Relaxed structures from a DFT study of Al(CH3CH(CH2)CH3)2(dmap) adsorbed on Al-terminated θ-CuAl2(001)

They can include metastable forms and reference structures, such as a clean host or a free molecule. Learned potentials proposed many of the starting structures, and made any amorphous part.

A slab (Al81C13Cu30H30NO), relaxed in rev-vdW-DF2 with the first 60 atoms held:
156
Lattice="13.5152 0 0 0 13.5152 0 0 0 27.5" pbc="T T F"
Al 2.275 0.068 6
Al 5.474 0.428 6
Al 13.447 2.275 6
Al 3.131 2.635 6
Al 7.681 2.771 6
Al 10.88 3.131 6
Al 5.338 4.978 6
Al 8.537 5.338 6
Al 13.087 5.474 6
Al 2.771 5.834 6
Al 10.744 7.681 6
Al 0.428 8.041 6
Al 4.978 8.177 6
Al 8.177 8.537 6
Al 2.635 10.384 6
Al 5.834 10.744 6
Al 10.384 10.88 6
Al 0.068 11.24 6
Al 8.041 13.087 6
Al 11.24 13.447 6
Cu 0 0 7.218
Cu 9.461 1.352 7.218
Cu 5.406 2.703 7.218
Cu 1.352 4.055 7.218
Cu 10.812 5.406 7.218
Cu 6.758 6.758 7.218
Cu 2.703 8.109 7.218
Cu 12.164 9.461 7.218
Cu 8.109 10.812 7.218
Cu 4.055 12.164 7.218
Al 3.987 0.924 8.435
Al 7.186 1.284 8.435
Al 11.736 1.419 8.435
Al 1.419 1.779 8.435
Al 9.393 3.627 8.435
Al 12.591 3.987 8.435
Al 3.627 4.122 8.435
Al 6.826 4.482 8.435
Al 1.284 6.33 8.435
Al 4.482 6.69 8.435
Al 9.033 6.826 8.435
Al 12.232 7.186 8.435
Al 6.69 9.033 8.435
Al 9.889 9.393 8.435
Al 0.924 9.529 8.435
Al 4.122 9.889 8.435
Al 12.096 11.736 8.435
Al 1.779 12.096 8.435
Al 6.33 12.232 8.435
Al 9.529 12.591 8.435
Cu 0 0 9.653
Cu 9.461 1.352 9.653
Cu 5.406 2.703 9.653
Cu 1.352 4.055 9.653
Cu 10.812 5.406 9.653
Cu 6.758 6.758 9.653
Cu 2.703 8.109 9.653
Cu 12.164 9.461 9.653
Cu 8.109 10.812 9.653
Cu 4.055 12.164 9.653
Al 5.501 0.41 10.803
Al 13.419 2.28 10.795
Al 3.108 2.592 10.78
Al 7.694 2.798 10.801
Al 10.896 3.132 10.813
Al 5.322 4.987 10.809
Al 8.535 5.329 10.814
Al 13.095 5.508 10.803
Al 2.791 5.833 10.808
Al 10.74 7.691 10.81
Al 0.431 8.045 10.838
Al 4.984 8.194 10.804
Al 8.202 8.526 10.81
Al 2.628 10.406 10.768
Al 5.82 10.727 10.808
Al 10.385 10.899 10.793
Al 0.108 11.242 10.783
Al 8.031 13.09 10.794
Al 11.231 13.438 10.805
Al 2.256 0.028 10.85
Cu 9.47 1.363 12.115
Cu 5.418 2.703 12.115
Cu 1.351 4.077 12.107
Cu 10.818 5.409 12.123
Cu 6.764 6.761 12.124
Cu 2.7 8.115 12.118
Cu 12.207 9.478 12.128
Cu 8.117 10.789 12.113
Cu 4.032 12.178 12.178
Cu 0.025 13.479 12.162
Al 3.915 0.982 13.004
Al 7.186 1.224 13.044
Al 1.44 1.805 13.028
Al 1.051 9.795 12.976
Al 11.957 11.774 12.986
Al 11.755 1.462 13.077
Al 9.348 3.646 13.082
Al 12.59 3.954 13.08
Al 3.64 4.16 13.066
Al 6.866 4.477 13.082
Al 1.238 6.355 13.086
Al 4.471 6.658 13.085
Al 9.058 6.882 13.08
Al 12.267 7.187 13.095
Al 6.622 9.047 13.065
Al 9.917 9.362 13.083
Al 4.138 9.881 13.07
Al 6.37 12.252 13.064
Al 9.482 12.608 13.12
Al 1.864 12.3 13.507
H 13.128 10.839 15.221
H 13.375 13.333 15.363
H 4.133 1.307 15.488
O 1.777 12.574 15.477
H 5.32 0.013 15.575
H 1.475 1.716 15.803
H 2.826 9.853 15.776
H 6.958 2.053 15.955
H 5.574 3.162 16.042
H 5.231 10.923 16.028
C 0.432 12.685 16.052
C 4.584 0.569 16.188
C 13.262 11.335 16.194
H 3.553 8.346 16.374
C 6.2 2.477 16.636
H 12.265 11.473 16.642
C 3.072 9.285 16.691
H 5.835 9.398 16.694
Al 3.107 12.891 16.74
H 0.341 10.668 16.837
C 1.611 1.918 16.877
H 2.529 2.505 17.004
C 5.34 10.345 16.964
H 0.747 2.493 17.25
H 2.119 9.027 17.181
C 5.366 1.355 17.266
H 6.73 3.069 17.4
C 0.507 13.336 17.45
H 6.992 13.443 17.44
H 13.12 0.435 17.627
N 1.733 0.638 17.62
C 3.98 10.094 17.619
H 6.014 10.909 17.627
H 4.648 1.84 17.96
C 6.266 0.437 18.096
C 3.304 11.411 18.062
H 0.539 12.55 18.218
H 4.16 9.474 18.52
H 2.32 11.161 18.505
H 5.694 13.175 18.624
H 6.834 1.011 18.846
H 3.892 11.838 18.9
C 1.963 0.914 19.057
H 2.879 1.507 19.169
H 1.115 1.479 19.48
H 2.078 13.482 19.599

A slab (Al81C13Cu30H30NO), relaxed in rev-vdW-DF2 with the first 60 atoms held:
156
Lattice="13.5152 0 0 0 13.5152 0 0 0 27.5" pbc="T T F"
Al 2.275 0.068 6
Al 5.474 0.428 6
Al 13.447 2.275 6
Al 3.131 2.635 6
Al 7.681 2.771 6
Al 10.88 3.131 6
Al 5.338 4.978 6
Al 8.537 5.338 6
Al 13.087 5.474 6
Al 2.771 5.834 6
Al 10.744 7.681 6
Al 0.428 8.041 6
Al 4.978 8.177 6
Al 8.177 8.537 6
Al 2.635 10.384 6
Al 5.834 10.744 6
Al 10.384 10.88 6
Al 0.068 11.24 6
Al 8.041 13.087 6
Al 11.24 13.447 6
Cu 0 0 7.218
Cu 9.461 1.352 7.218
Cu 5.406 2.703 7.218
Cu 1.352 4.055 7.218
Cu 10.812 5.406 7.218
Cu 6.758 6.758 7.218
Cu 2.703 8.109 7.218
Cu 12.164 9.461 7.218
Cu 8.109 10.812 7.218
Cu 4.055 12.164 7.218
Al 3.987 0.924 8.435
Al 7.186 1.284 8.435
Al 11.736 1.419 8.435
Al 1.419 1.779 8.435
Al 9.393 3.627 8.435
Al 12.591 3.987 8.435
Al 3.627 4.122 8.435
Al 6.826 4.482 8.435
Al 1.284 6.33 8.435
Al 4.482 6.69 8.435
Al 9.033 6.826 8.435
Al 12.232 7.186 8.435
Al 6.69 9.033 8.435
Al 9.889 9.393 8.435
Al 0.924 9.529 8.435
Al 4.122 9.889 8.435
Al 12.096 11.736 8.435
Al 1.779 12.096 8.435
Al 6.33 12.232 8.435
Al 9.529 12.591 8.435
Cu 0 0 9.653
Cu 9.461 1.352 9.653
Cu 5.406 2.703 9.653
Cu 1.352 4.055 9.653
Cu 10.812 5.406 9.653
Cu 6.758 6.758 9.653
Cu 2.703 8.109 9.653
Cu 12.164 9.461 9.653
Cu 8.109 10.812 9.653
Cu 4.055 12.164 9.653
Al 2.286 0.091 10.809
Al 5.496 0.406 10.777
Al 13.428 2.282 10.808
Al 3.126 2.625 10.803
Al 7.681 2.771 10.849
Al 10.891 3.12 10.809
Al 5.323 4.974 10.807
Al 8.53 5.311 10.802
Al 13.094 5.493 10.814
Al 2.791 5.822 10.809
Al 10.725 7.677 10.793
Al 0.418 8.025 10.806
Al 4.995 8.223 10.794
Al 8.196 8.526 10.796
Al 2.607 10.394 10.79
Al 5.845 10.778 10.844
Al 10.385 10.907 10.811
Al 0.077 11.232 10.806
Al 8.015 13.082 10.774
Al 11.23 13.437 10.802
Cu 0.002 0.009 12.118
Cu 9.429 1.358 12.125
Cu 5.434 2.686 12.126
Cu 1.35 4.065 12.124
Cu 10.822 5.398 12.118
Cu 6.752 6.752 12.113
Cu 2.705 8.099 12.115
Cu 12.157 9.472 12.12
Cu 8.094 10.822 12.151
Cu 4.086 12.172 12.152
Al 3.927 0.962 13.028
Al 7.089 0.978 12.995
Al 6.639 9.025 13.046
Al 9.865 9.29 13.016
Al 4.146 9.865 13.03
Al 1.747 12.015 13.031
Al 11.718 1.434 13.093
Al 1.445 1.785 13.089
Al 9.353 3.645 13.09
Al 12.574 3.917 13.071
Al 3.643 4.125 13.095
Al 6.864 4.477 13.096
Al 1.232 6.352 13.083
Al 4.465 6.617 13.055
Al 9.034 6.817 13.093
Al 12.258 7.188 13.082
Al 0.924 9.531 13.1
Al 12.047 11.767 13.07
Al 9.562 12.599 13.055
Al 6.256 11.961 13.492
H 9.225 10.826 15.348
H 3.459 12.419 15.261
H 5.545 0.265 15.46
O 6.102 11.796 15.453
H 8.757 9.159 15.647
H 4.251 9.285 15.787
H 11.611 10.465 15.829
H 8.029 13.494 15.788
H 6.494 7.913 15.881
H 11.289 8.729 16.035
C 8.866 10.143 16.145
C 5.392 12.895 16.109
C 3.91 12.603 16.247
H 3.477 7.808 16.399
H 5.656 6.539 16.625
C 11.331 9.695 16.567
C 3.973 8.742 16.708
Al 7.062 10.77 16.677
H 3.397 13.47 16.695
C 6.156 7.495 16.848
C 8.344 13.421 16.84
H 3.742 11.72 16.88
H 9.338 12.957 16.879
H 3.234 9.354 17.249
C 9.976 10.008 17.213
H 8.393 0.922 17.269
H 12.135 9.632 17.319
H 7.053 7.281 17.45
C 6.011 13.167 17.499
C 5.21 8.464 17.564
N 7.376 12.592 17.605
H 6.036 0.738 17.701
H 10.092 10.977 17.741
H 9.511 7.961 17.77
C 5.919 9.774 17.977
C 9.648 8.94 18.261
H 5.399 12.69 18.278
H 5.16 10.448 18.421
H 4.86 7.957 18.485
H 8.725 9.163 18.815
H 6.607 9.538 18.814
H 10.466 8.836 18.991
C 7.791 12.516 19.023
H 8.795 12.079 19.083
H 7.81 0.007 19.475
H 7.089 11.881 19.578

A slab (Al81C13Cu30H30NO), relaxed in rev-vdW-DF2 with the first 60 atoms held:
156
Lattice="13.5152 0 0 0 13.5152 0 0 0 27.5" pbc="T T F"
Al 2.275 0.068 6
Al 5.474 0.428 6
Al 13.447 2.275 6
Al 3.131 2.635 6
Al 7.681 2.771 6
Al 10.88 3.131 6
Al 5.338 4.978 6
Al 8.537 5.338 6
Al 13.087 5.474 6
Al 2.771 5.834 6
Al 10.744 7.681 6
Al 0.428 8.041 6
Al 4.978 8.177 6
Al 8.177 8.537 6
Al 2.635 10.384 6
Al 5.834 10.744 6
Al 10.384 10.88 6
Al 0.068 11.24 6
Al 8.041 13.087 6
Al 11.24 13.447 6
Cu 0 0 7.218
Cu 9.461 1.352 7.218
Cu 5.406 2.703 7.218
Cu 1.352 4.055 7.218
Cu 10.812 5.406 7.218
Cu 6.758 6.758 7.218
Cu 2.703 8.109 7.218
Cu 12.164 9.461 7.218
Cu 8.109 10.812 7.218
Cu 4.055 12.164 7.218
Al 3.987 0.924 8.435
Al 7.186 1.284 8.435
Al 11.736 1.419 8.435
Al 1.419 1.779 8.435
Al 9.393 3.627 8.435
Al 12.591 3.987 8.435
Al 3.627 4.122 8.435
Al 6.826 4.482 8.435
Al 1.284 6.33 8.435
Al 4.482 6.69 8.435
Al 9.033 6.826 8.435
Al 12.232 7.186 8.435
Al 6.69 9.033 8.435
Al 9.889 9.393 8.435
Al 0.924 9.529 8.435
Al 4.122 9.889 8.435
Al 12.096 11.736 8.435
Al 1.779 12.096 8.435
Al 6.33 12.232 8.435
Al 9.529 12.591 8.435
Cu 0 0 9.653
Cu 9.461 1.352 9.653
Cu 5.406 2.703 9.653
Cu 1.352 4.055 9.653
Cu 10.812 5.406 9.653
Cu 6.758 6.758 9.653
Cu 2.703 8.109 9.653
Cu 12.164 9.461 9.653
Cu 8.109 10.812 9.653
Cu 4.055 12.164 9.653
Al 2.287 0.083 10.809
Al 5.496 0.416 10.8
Al 13.436 2.281 10.813
Al 3.127 2.616 10.806
Al 7.686 2.787 10.814
Al 10.902 3.122 10.812
Al 5.328 4.981 10.798
Al 8.519 5.32 10.801
Al 13.097 5.498 10.806
Al 2.796 5.821 10.793
Al 10.701 7.688 10.783
Al 0.429 8.031 10.802
Al 5.001 8.203 10.789
Al 2.642 10.382 10.838
Al 5.839 10.717 10.782
Al 10.396 10.923 10.791
Al 0.105 11.233 10.805
Al 8.028 13.09 10.805
Al 11.242 13.446 10.809
Al 8.135 8.545 10.854
Cu 0.013 0.004 12.122
Cu 9.462 1.371 12.12
Cu 5.414 2.69 12.115
Cu 1.354 4.062 12.122
Cu 10.828 5.396 12.113
Cu 2.732 8.119 12.119
Cu 12.187 9.475 12.109
Cu 4.063 12.146 12.122
Cu 6.753 6.813 12.169
Cu 8.108 10.786 12.153
Al 1.237 6.366 13.047
Al 4.458 6.605 13.015
Al 9.91 9.301 12.973
Al 4.37 9.817 13.011
Al 3.958 0.916 13.079
Al 7.176 1.224 13.074
Al 11.749 1.451 13.093
Al 1.477 1.773 13.083
Al 9.329 3.66 13.073
Al 12.587 3.936 13.081
Al 3.643 4.129 13.079
Al 6.833 4.488 13.086
Al 9.061 6.824 13.053
Al 12.262 7.189 13.076
Al 0.95 9.554 13.098
Al 12.058 11.76 13.074
Al 1.773 12.043 13.078
Al 6.347 12.256 13.056
Al 9.575 12.606 13.062
Al 6.868 9.021 13.508
H 9.191 10.648 15.28
H 4.443 6.867 15.472
H 3.343 8.234 15.456
H 8.915 8.178 15.54
O 7.021 8.99 15.468
H 7.182 6.424 15.806
H 3.673 10.954 15.769
H 6.13 11.876 15.781
H 1.617 6.237 15.909
C 4.027 7.672 16.12
H 2.955 5.093 16.164
C 8.309 8.867 16.157
C 9.015 10.203 16.272
H 5.433 13.411 16.341
H 3.09 12.493 16.431
Al 5.567 8.808 16.636
C 2.33 5.853 16.661
C 3.503 11.51 16.711
C 5.834 12.444 16.683
H 9.995 10.07 16.758
H 6.021 5.656 16.921
C 6.965 6.214 16.863
H 8.416 10.912 16.863
C 3.174 7.002 17.224
H 1.59 8.484 17.187
H 7.78 5.601 17.284
H 2.735 10.967 17.282
H 6.752 12.642 17.26
H 1.743 5.356 17.451
C 4.807 11.661 17.498
N 6.835 7.485 17.622
C 8.098 8.26 17.555
H 8.958 7.618 17.823
C 2.265 8.016 17.923
C 5.38 10.3 17.949
H 3.84 6.56 17.992
H 8.025 9.06 18.306
H 2.835 8.82 18.409
H 4.579 12.262 18.401
H 6.345 10.489 18.46
H 1.643 7.527 18.689
H 4.719 9.887 18.738
C 6.507 7.195 19.036
H 5.579 6.613 19.083
H 7.318 6.615 19.508
H 6.369 8.137 19.582

A slab (Al81C13Cu30H30NO), relaxed in rev-vdW-DF2 with the first 60 atoms held:
156
Lattice="13.5152 0 0 0 13.5152 0 0 0 27.5" pbc="T T F"
Al 2.275 0.068 6
Al 5.474 0.428 6
Al 13.447 2.275 6
Al 3.131 2.635 6
Al 7.681 2.771 6
Al 10.88 3.131 6
Al 5.338 4.978 6
Al 8.537 5.338 6
Al 13.087 5.474 6
Al 2.771 5.834 6
Al 10.744 7.681 6
Al 0.428 8.041 6
Al 4.978 8.177 6
Al 8.177 8.537 6
Al 2.635 10.384 6
Al 5.834 10.744 6
Al 10.384 10.88 6
Al 0.068 11.24 6
Al 8.041 13.087 6
Al 11.24 13.447 6
Cu 0 0 7.218
Cu 9.461 1.352 7.218
Cu 5.406 2.703 7.218
Cu 1.352 4.055 7.218
Cu 10.812 5.406 7.218
Cu 6.758 6.758 7.218
Cu 2.703 8.109 7.218
Cu 12.164 9.461 7.218
Cu 8.109 10.812 7.218
Cu 4.055 12.164 7.218
Al 3.987 0.924 8.435
Al 7.186 1.284 8.435
Al 11.736 1.419 8.435
Al 1.419 1.779 8.435
Al 9.393 3.627 8.435
Al 12.591 3.987 8.435
Al 3.627 4.122 8.435
Al 6.826 4.482 8.435
Al 1.284 6.33 8.435
Al 4.482 6.69 8.435
Al 9.033 6.826 8.435
Al 12.232 7.186 8.435
Al 6.69 9.033 8.435
Al 9.889 9.393 8.435
Al 0.924 9.529 8.435
Al 4.122 9.889 8.435
Al 12.096 11.736 8.435
Al 1.779 12.096 8.435
Al 6.33 12.232 8.435
Al 9.529 12.591 8.435
Cu 0 0 9.653
Cu 9.461 1.352 9.653
Cu 5.406 2.703 9.653
Cu 1.352 4.055 9.653
Cu 10.812 5.406 9.653
Cu 6.758 6.758 9.653
Cu 2.703 8.109 9.653
Cu 12.164 9.461 9.653
Cu 8.109 10.812 9.653
Cu 4.055 12.164 9.653
Al 2.294 0.08 10.806
Al 5.49 0.429 10.793
Al 13.43 2.28 10.813
Al 3.126 2.615 10.815
Al 7.685 2.785 10.806
Al 10.897 3.126 10.812
Al 5.316 4.989 10.801
Al 8.525 5.321 10.809
Al 13.081 5.474 10.807
Al 2.785 5.829 10.808
Al 10.705 7.687 10.805
Al 0.411 7.999 10.789
Al 4.971 8.202 10.778
Al 8.167 8.538 10.84
Al 5.812 10.717 10.801
Al 10.376 10.893 10.81
Al 0.11 11.23 10.792
Al 8.024 13.105 10.789
Al 11.23 13.423 10.808
Al 2.678 10.373 10.856
Cu 13.503 0.001 12.115
Cu 9.471 1.351 12.114
Cu 5.398 2.713 12.114
Cu 1.354 4.031 12.121
Cu 10.797 5.402 12.122
Cu 6.748 6.766 12.118
Cu 12.135 9.453 12.111
Cu 8.072 10.801 12.128
Cu 2.694 8.123 12.15
Cu 4.07 12.101 12.175
Al 1.205 6.313 13.042
Al 6.429 9.082 13.01
Al 0.896 9.602 12.989
Al 6.369 12.361 13
Al 3.978 0.914 13.082
Al 7.196 1.31 13.1
Al 11.749 1.467 13.082
Al 1.482 1.741 13.077
Al 9.338 3.634 13.081
Al 12.58 3.955 13.094
Al 3.641 4.181 13.079
Al 6.853 4.483 13.079
Al 4.467 6.667 13.063
Al 9.03 6.865 13.092
Al 12.248 7.172 13.083
Al 9.853 9.353 13.092
Al 12.038 11.743 13.072
Al 1.755 12.08 13.055
Al 9.544 12.574 13.073
Al 3.916 9.882 13.508
H 6.695 11.156 14.962
H 1.966 7.849 15.296
O 3.737 9.92 15.484
H 5.735 12.56 15.481
H 1.714 10.314 15.576
H 5.063 7.316 15.795
H 2.998 12.389 15.814
H 8.093 12.971 15.817
C 6.353 11.72 15.862
H 6.382 6.14 15.982
H 8.869 10.591 15.989
C 2.457 9.763 16.181
C 2.058 8.304 16.294
H 7.228 8.431 16.39
C 5.765 6.875 16.523
C 7.606 12.285 16.546
Al 5.093 10.424 16.654
H 1.078 8.218 16.792
H 2.804 7.738 16.872
C 8.623 11.191 16.881
C 3.167 12.648 16.87
H 3.954 13.412 16.917
C 6.628 7.947 17.19
H 5.168 6.331 17.276
H 9.562 11.63 17.256
H 2.235 13.055 17.297
H 6.527 0.387 17.545
C 2.553 10.393 17.584
N 3.599 11.447 17.631
H 8.247 6.55 17.655
H 8.236 10.508 17.653
C 7.266 13.12 17.781
C 5.741 9.014 17.88
H 1.573 10.81 17.881
H 8.161 0.104 18.184
C 7.619 7.301 18.162
H 2.837 9.627 18.322
H 4.947 8.492 18.45
H 8.286 8.054 18.61
H 6.346 9.542 18.645
H 6.857 12.481 18.583
H 7.08 6.798 18.982
C 3.885 11.817 19.034
H 4.654 12.597 19.052
H 2.973 12.199 19.525
H 4.25 10.936 19.579

A slab (Al81C13Cu30H30NO), relaxed in rev-vdW-DF2 with the first 60 atoms held:
156
Lattice="13.5152 0 0 0 13.5152 0 0 0 27.5" pbc="T T F"
Al 2.275 0.068 6
Al 5.474 0.428 6
Al 13.447 2.275 6
Al 3.131 2.635 6
Al 7.681 2.771 6
Al 10.88 3.131 6
Al 5.338 4.978 6
Al 8.537 5.338 6
Al 13.087 5.474 6
Al 2.771 5.834 6
Al 10.744 7.681 6
Al 0.428 8.041 6
Al 4.978 8.177 6
Al 8.177 8.537 6
Al 2.635 10.384 6
Al 5.834 10.744 6
Al 10.384 10.88 6
Al 0.068 11.24 6
Al 8.041 13.087 6
Al 11.24 13.447 6
Cu 0 0 7.218
Cu 9.461 1.352 7.218
Cu 5.406 2.703 7.218
Cu 1.352 4.055 7.218
Cu 10.812 5.406 7.218
Cu 6.758 6.758 7.218
Cu 2.703 8.109 7.218
Cu 12.164 9.461 7.218
Cu 8.109 10.812 7.218
Cu 4.055 12.164 7.218
Al 3.987 0.924 8.435
Al 7.186 1.284 8.435
Al 11.736 1.419 8.435
Al 1.419 1.779 8.435
Al 9.393 3.627 8.435
Al 12.591 3.987 8.435
Al 3.627 4.122 8.435
Al 6.826 4.482 8.435
Al 1.284 6.33 8.435
Al 4.482 6.69 8.435
Al 9.033 6.826 8.435
Al 12.232 7.186 8.435
Al 6.69 9.033 8.435
Al 9.889 9.393 8.435
Al 0.924 9.529 8.435
Al 4.122 9.889 8.435
Al 12.096 11.736 8.435
Al 1.779 12.096 8.435
Al 6.33 12.232 8.435
Al 9.529 12.591 8.435
Cu 0 0 9.653
Cu 9.461 1.352 9.653
Cu 5.406 2.703 9.653
Cu 1.352 4.055 9.653
Cu 10.812 5.406 9.653
Cu 6.758 6.758 9.653
Cu 2.703 8.109 9.653
Cu 12.164 9.461 9.653
Cu 8.109 10.812 9.653
Cu 4.055 12.164 9.653
Al 2.28 0.106 10.78
Al 5.499 0.395 10.822
Al 13.439 2.29 10.808
Al 3.13 2.644 10.827
Al 7.682 2.764 10.825
Al 10.899 3.123 10.809
Al 5.318 5.002 10.773
Al 8.526 5.317 10.802
Al 13.101 5.506 10.802
Al 2.805 5.855 10.797
Al 10.714 7.685 10.799
Al 0.434 8.047 10.824
Al 4.972 8.199 10.814
Al 8.175 8.528 10.817
Al 10.381 10.904 10.811
Al 0.099 11.237 10.802
Al 8.014 13.077 10.805
Al 11.225 13.435 10.814
Al 2.649 10.39 10.85
Al 5.82 10.763 10.864
Cu 13.499 0.019 12.113
Cu 9.448 1.345 12.13
Cu 5.412 2.695 12.122
Cu 1.381 4.084 12.124
Cu 10.823 5.4 12.115
Cu 6.713 6.764 12.149
Cu 12.147 9.475 12.118
Cu 8.101 10.808 12.117
Cu 4.045 12.179 12.112
Cu 2.742 8.158 12.19
Al 3.91 0.948 13.04
Al 7.13 1.091 13.025
Al 3.738 4.357 12.98
Al 6.874 4.466 13.038
Al 1.23 6.373 13.044
Al 6.543 9.083 12.998
Al 11.736 1.472 13.084
Al 1.447 1.79 13.082
Al 9.357 3.642 13.082
Al 12.607 3.951 13.073
Al 9.037 6.832 13.083
Al 12.252 7.19 13.084
Al 9.861 9.319 13.054
Al 0.902 9.627 13.07
Al 12.026 11.769 13.073
Al 1.755 12.117 13.069
Al 9.516 12.577 13.115
Al 4.046 10.014 13.332
Al 4.517 6.899 13.427
Al 6.287 12.034 13.389
H 4.694 1.327 15.231
O 3.909 10.257 15.185
H 2.659 8.654 15.406
H 7.667 9.43 15.524
H 5.664 5.117 15.624
H 3.28 5.151 15.707
H 6.605 6.64 15.703
N 4.496 6.886 15.669
Al 5.106 11.64 15.766
H 2.971 13.145 15.792
H 2.384 6.678 15.889
C 3.418 9.181 16.016
C 5.707 6.123 16.068
H 5.52 8.674 16.064
C 3.307 6.15 16.164
H 9.293 9.579 16.226
C 4.513 1.063 16.304
H 2.592 2.101 16.288
C 4.567 8.211 16.35
H 8.117 11.767 16.286
C 3.93 13.159 16.348
H 6.619 0.502 16.533
C 8.217 9.639 16.459
C 3.541 2.111 16.849
H 3.967 3.127 16.789
H 6.272 2.2 16.93
C 5.875 1.173 16.993
H 1.957 10.464 16.954
C 7.832 10.999 17.035
H 5.752 6.031 17.168
H 7.985 8.832 17.178
H 3.36 6.051 17.263
C 2.74 9.753 17.251
C 6.313 11.086 17.282
H 4.603 8.022 17.441
H 3.658 12.928 17.401
H 2.277 8.944 17.837
H 5.987 10.166 17.805
H 3.309 1.904 17.908
H 3.463 10.272 17.898
H 6.12 11.901 18.007
H 5.794 0.906 18.06
H 9.725 11.23 18.116
C 8.641 11.28 18.306
H 8.411 12.279 18.707
H 8.398 10.541 19.089
